Relaxed crystal structures

CsRbSe3 (Cmc21), relaxed in r2SCAN:
{"group": "Cmc2_1", "cell": {"a": 8.118, "b": 11.053, "c": 8.166}, "sites": [["Cs", "4a", 0, 0.071, 0], ["Rb", "4a", 0, 0.4, 0.2185], ["Se", "4a", 0, 0.2902, 0.6712], ["Se", "8b", 0.2299, 0.3346, 0.842]]}

RbYTe2 (R-3m), relaxed in r2SCAN:
{"group": "R-3m", "cell": {"a": 4.521, "c": 25.5}, "sites": [["Rb", "3a", 0, 0, 0], ["Y", "3b", 0, 0, 0.5], ["Te", "6c", 0, 0, 0.2334]]}

RbLuTe2 (R-3m), relaxed in r2SCAN:
{"group": "R-3m", "cell": {"a": 4.443, "c": 25.463}, "sites": [["Rb", "3a", 0, 0, 0], ["Lu", "3b", 0, 0, 0.5], ["Te", "6c", 0, 0, 0.2321]]}

RbNaY2Te4 (R-3m), relaxed in r2SCAN:
{"group": "R-3m", "cell": {"a": 4.471, "c": 47.998}, "sites": [["Rb", "3a", 0, 0, 0], ["Na", "3b", 0, 0, 0.5], ["Y", "6c", 0, 0, 0.2441], ["Te", "6c", 0, 0, 0.1253], ["Te", "6c", 0, 0, 0.3867]]}

RbLiY2Te4 (R-3m), relaxed in r2SCAN:
{"group": "R-3m", "cell": {"a": 4.433, "c": 46.822}, "sites": [["Rb", "3a", 0, 0, 0], ["Li", "3b", 0, 0, 0.5], ["Y", "6c", 0, 0, 0.2413], ["Te", "6c", 0, 0, 0.1295], ["Te", "6c", 0, 0, 0.3883]]}

RbLiLu2Te4 (R-3m), relaxed in r2SCAN:
{"group": "R-3m", "cell": {"a": 4.358, "c": 46.683}, "sites": [["Rb", "3a", 0, 0, 0], ["Li", "3b", 0, 0, 0.5], ["Lu", "6c", 0, 0, 0.2412], ["Te", "6c", 0, 0, 0.1289], ["Te", "6c", 0, 0, 0.389]]}

Rb2Pt (P63/mmc), relaxed in r2SCAN:
{"group": "P6_3/mmc", "cell": {"a": 5.59, "c": 7.476}, "sites": [["Rb", "2a", 0, 0, 0], ["Rb", "2d", "1/3", "2/3", 0.75], ["Pt", "2c", "1/3", "2/3", 0.25]]}
